Relaxed structures from a DFT study of Co(NO) adsorbed on Co(0001)

They can include metastable forms and reference structures, such as a clean host or a free molecule. Learned potentials proposed many of the starting structures, and made any amorphous part.

A slab (Co65NO, net moment 104.4 μB), relaxed in rev-vdW-DF2 with the first 32 atoms held:
67
Lattice="9.913 0 0 -4.9565 8.5849 0 0 0 22.5" pbc="T T F"
Co 0 1.431 6
Co 2.478 1.431 6
Co 4.957 1.431 6
Co 7.435 1.431 6
Co -1.239 3.577 6
Co 1.239 3.577 6
Co 3.717 3.577 6
Co 6.196 3.577 6
Co -2.478 5.723 6
Co 0 5.723 6
Co 2.478 5.723 6
Co 4.957 5.723 6
Co -3.717 7.87 6
Co -1.239 7.87 6
Co 1.239 7.87 6
Co 3.717 7.87 6
Co 1.239 0.715 8.001
Co 3.717 0.715 8.001
Co 6.196 0.715 8.001
Co 8.674 0.715 8.001
Co 0 2.862 8.001
Co 2.478 2.862 8.001
Co 4.957 2.862 8.001
Co 7.435 2.862 8.001
Co -1.239 5.008 8.001
Co 1.239 5.008 8.001
Co 3.717 5.008 8.001
Co 6.196 5.008 8.001
Co -2.478 7.154 8.001
Co 0 7.154 8.001
Co 2.478 7.154 8.001
Co 4.957 7.154 8.001
Co 0.007 1.433 10.033
Co 2.487 1.435 10.049
Co -1.232 3.575 10.031
Co 1.253 3.565 10.026
Co 3.719 3.571 10.038
Co 6.203 3.575 10.034
Co -2.471 5.722 10.033
Co 0.01 5.732 10.031
Co 2.486 5.709 10.039
Co 4.963 5.725 10.028
Co -3.708 7.871 10.041
Co -1.231 7.877 10.046
Co 1.236 7.877 10.021
Co 3.735 7.874 10.018
Co 4.97 1.424 10.055
Co 7.432 1.42 10.053
Co 1.246 0.72 11.979
Co 3.692 0.739 11.985
Co 8.708 0.727 11.964
Co -0.006 2.859 11.975
Co 2.491 2.887 12.024
Co 4.966 2.858 11.979
Co 7.435 2.854 11.975
Co 1.193 4.946 11.997
Co -1.243 5.007 11.968
Co 3.766 4.999 12.025
Co 6.203 5.005 11.972
Co -0.029 7.136 12.042
Co 4.965 7.15 11.98
Co -2.47 7.153 11.975
Co 2.514 7.163 11.963
Co 6.206 0.743 12.102
N 1.282 7.81 13.179
Co 2.411 5.652 13.754
O 1.512 7.299 14.361

A slab (Co65NO, net moment 104.3 μB), relaxed in rev-vdW-DF2 with the first 32 atoms held:
67
Lattice="9.913 0 0 -4.9565 8.5849 0 0 0 22.5" pbc="T T F"
Co 0 1.431 6
Co 2.478 1.431 6
Co 4.957 1.431 6
Co 7.435 1.431 6
Co -1.239 3.577 6
Co 1.239 3.577 6
Co 3.717 3.577 6
Co 6.196 3.577 6
Co -2.478 5.723 6
Co 0 5.723 6
Co 2.478 5.723 6
Co 4.957 5.723 6
Co -3.717 7.87 6
Co -1.239 7.87 6
Co 1.239 7.87 6
Co 3.717 7.87 6
Co 1.239 0.715 8.001
Co 3.717 0.715 8.001
Co 6.196 0.715 8.001
Co 8.674 0.715 8.001
Co 0 2.862 8.001
Co 2.478 2.862 8.001
Co 4.957 2.862 8.001
Co 7.435 2.862 8.001
Co -1.239 5.008 8.001
Co 1.239 5.008 8.001
Co 3.717 5.008 8.001
Co 6.196 5.008 8.001
Co -2.478 7.154 8.001
Co 0 7.154 8.001
Co 2.478 7.154 8.001
Co 4.957 7.154 8.001
Co 0.003 1.435 10.046
Co 2.484 1.432 10.035
Co -1.23 3.571 10.037
Co 1.236 3.563 10.027
Co 3.722 3.575 10.031
Co 6.202 3.575 10.034
Co -2.473 5.725 10.028
Co 0.005 5.71 10.037
Co 2.481 5.73 10.033
Co 4.962 5.722 10.034
Co -3.713 7.87 10.04
Co -1.243 7.875 10.018
Co 1.254 7.877 10.02
Co 3.723 7.875 10.045
Co 4.97 1.421 10.053
Co 7.43 1.423 10.055
Co 1.239 0.719 11.977
Co 3.69 0.728 11.966
Co 8.707 0.736 11.982
Co -0.005 2.886 12.02
Co 2.492 2.858 11.976
Co 4.964 2.856 11.974
Co 7.433 2.856 11.977
Co 1.292 4.948 11.996
Co -1.278 4.995 12.023
Co 3.729 5.008 11.969
Co 6.196 5.005 11.973
Co 2.515 7.138 12.044
Co -2.475 7.151 11.979
Co -0.024 7.161 11.961
Co 4.958 7.151 11.975
Co 6.187 0.743 12.102
N 1.203 7.813 13.181
Co 0.073 5.655 13.755
O 0.957 7.31 14.364

A slab (Co65NO, net moment 104.6 μB), relaxed in rev-vdW-DF2 with the first 32 atoms held:
67
Lattice="9.913 0 0 -4.9565 8.5849 0 0 0 22.5" pbc="T T F"
Co 0 1.431 6
Co 2.478 1.431 6
Co 4.957 1.431 6
Co 7.435 1.431 6
Co -1.239 3.577 6
Co 1.239 3.577 6
Co 3.717 3.577 6
Co 6.196 3.577 6
Co -2.478 5.723 6
Co 0 5.723 6
Co 2.478 5.723 6
Co 4.957 5.723 6
Co -3.717 7.87 6
Co -1.239 7.87 6
Co 1.239 7.87 6
Co 3.717 7.87 6
Co 1.239 0.715 8.001
Co 3.717 0.715 8.001
Co 6.196 0.715 8.001
Co 8.674 0.715 8.001
Co 0 2.862 8.001
Co 2.478 2.862 8.001
Co 4.957 2.862 8.001
Co 7.435 2.862 8.001
Co -1.239 5.008 8.001
Co 1.239 5.008 8.001
Co 3.717 5.008 8.001
Co 6.196 5.008 8.001
Co -2.478 7.154 8.001
Co 0 7.154 8.001
Co 2.478 7.154 8.001
Co 4.957 7.154 8.001
Co 0 1.426 10.029
Co 2.486 1.431 10.035
Co 4.967 1.433 10.044
Co 7.43 1.404 10.009
Co -1.236 3.583 10.029
Co 1.247 3.573 10.036
Co 3.73 3.576 10.04
Co 6.201 3.568 10.03
Co -2.46 5.736 10.043
Co 2.476 5.719 10.043
Co 4.947 5.727 10.011
Co -3.7 7.859 10.049
Co 1.235 7.864 10.041
Co 3.721 7.863 10.034
Co -0.005 5.717 10.056
Co -1.248 7.864 10.056
Co 1.242 0.73 11.967
Co 3.729 0.737 11.973
Co 6.191 0.718 12.004
Co 8.688 0.7 11.972
Co 7.497 2.764 11.953
Co 0.02 2.858 11.971
Co 2.492 2.865 11.98
Co 1.23 5 11.982
Co 3.712 5.006 11.979
Co 6.165 5.037 11.95
Co 0.013 7.158 11.977
Co 2.472 7.15 11.979
Co 4.934 7.164 11.958
Co 4.955 2.868 12.052
Co -1.241 4.958 12.08
Co -2.482 7.224 12.11
N -2.556 5.251 13.402
Co 6.47 3.611 13.732
O -2.599 6.445 13.939

A slab (Co65NO, net moment 104.3 μB), relaxed in rev-vdW-DF2 with the first 32 atoms held:
67
Lattice="9.913 0 0 -4.9565 8.5849 0 0 0 22.5" pbc="T T F"
Co 0 1.431 6
Co 2.478 1.431 6
Co 4.957 1.431 6
Co 7.435 1.431 6
Co -1.239 3.577 6
Co 1.239 3.577 6
Co 3.717 3.577 6
Co 6.196 3.577 6
Co -2.478 5.723 6
Co 0 5.723 6
Co 2.478 5.723 6
Co 4.957 5.723 6
Co -3.717 7.87 6
Co -1.239 7.87 6
Co 1.239 7.87 6
Co 3.717 7.87 6
Co 1.239 0.715 8.001
Co 3.717 0.715 8.001
Co 6.196 0.715 8.001
Co 8.674 0.715 8.001
Co 0 2.862 8.001
Co 2.478 2.862 8.001
Co 4.957 2.862 8.001
Co 7.435 2.862 8.001
Co -1.239 5.008 8.001
Co 1.239 5.008 8.001
Co 3.717 5.008 8.001
Co 6.196 5.008 8.001
Co -2.478 7.154 8.001
Co 0 7.154 8.001
Co 2.478 7.154 8.001
Co 4.957 7.154 8.001
Co -0.005 1.427 10.042
Co 2.478 1.432 10.048
Co 4.96 1.427 10.041
Co -1.238 3.572 10.031
Co 1.243 3.567 10.042
Co 3.712 3.568 10.041
Co 6.192 3.572 10.031
Co -2.479 5.718 10.038
Co 0.003 5.718 10.027
Co 2.477 5.697 10.008
Co 4.952 5.719 10.027
Co -3.713 7.871 10.037
Co -1.245 7.871 10.038
Co 1.211 7.883 10.007
Co 3.744 7.883 10.006
Co 7.434 1.418 10.062
Co 2.479 7.2 11.883
Co 1.231 0.719 11.981
Co 3.725 0.718 11.98
Co -0.006 2.856 11.978
Co 2.478 2.877 12.011
Co 4.961 2.856 11.977
Co 7.434 2.88 11.969
Co -1.24 5.002 11.974
Co 1.211 5.003 12.035
Co 3.745 5.003 12.035
Co 6.196 5.002 11.973
Co -2.478 7.15 11.977
Co -0.032 7.132 11.974
Co 4.988 7.132 11.973
Co 6.193 0.717 12.107
Co 8.675 0.718 12.107
N 2.477 8.437 13.239
Co 2.478 5.924 13.738
O 2.477 7.787 14.372

A slab (Co65NO, net moment 104.5 μB), relaxed in rev-vdW-DF2 with the first 32 atoms held:
67
Lattice="9.913 0 0 -4.9565 8.5849 0 0 0 22.5" pbc="T T F"
Co 0 1.431 6
Co 2.478 1.431 6
Co 4.957 1.431 6
Co 7.435 1.431 6
Co -1.239 3.577 6
Co 1.239 3.577 6
Co 3.717 3.577 6
Co 6.196 3.577 6
Co -2.478 5.723 6
Co 0 5.723 6
Co 2.478 5.723 6
Co 4.957 5.723 6
Co -3.717 7.87 6
Co -1.239 7.87 6
Co 1.239 7.87 6
Co 3.717 7.87 6
Co 1.239 0.715 8.001
Co 3.717 0.715 8.001
Co 6.196 0.715 8.001
Co 8.674 0.715 8.001
Co 0 2.862 8.001
Co 2.478 2.862 8.001
Co 4.957 2.862 8.001
Co 7.435 2.862 8.001
Co -1.239 5.008 8.001
Co 1.239 5.008 8.001
Co 3.717 5.008 8.001
Co 6.196 5.008 8.001
Co -2.478 7.154 8.001
Co 0 7.154 8.001
Co 2.478 7.154 8.001
Co 4.957 7.154 8.001
Co -0.007 1.419 10.048
Co 2.485 1.432 10.028
Co 4.972 1.426 10.029
Co 7.448 1.41 10.044
Co -1.221 3.584 10.011
Co 1.242 3.578 10.033
Co 3.708 3.595 10.011
Co 6.194 3.576 10.032
Co -2.476 5.713 10.039
Co 0.007 5.729 10.04
Co 2.484 5.73 10.043
Co 4.962 5.713 10.044
Co -3.711 7.863 10.034
Co -1.236 7.865 10.035
Co 1.248 7.878 10.055
Co 3.728 7.879 10.055
Co 1.256 0.704 11.966
Co 3.71 0.7 11.971
Co 0.025 2.874 11.955
Co 2.464 2.857 11.971
Co 4.845 2.854 11.955
Co 7.481 2.875 11.953
Co -1.232 5.015 11.977
Co 1.243 5.014 11.979
Co 3.727 5.01 12.007
Co -2.473 7.14 11.978
Co 2.484 7.139 11.977
Co 4.977 7.134 11.975
Co 0.005 7.166 11.979
Co 6.161 0.739 12.08
Co 8.743 0.682 12.116
Co 6.209 5.008 12.05
N 7.056 1.743 13.403
Co 6.085 3.336 13.732
O 8.126 1.19 13.927
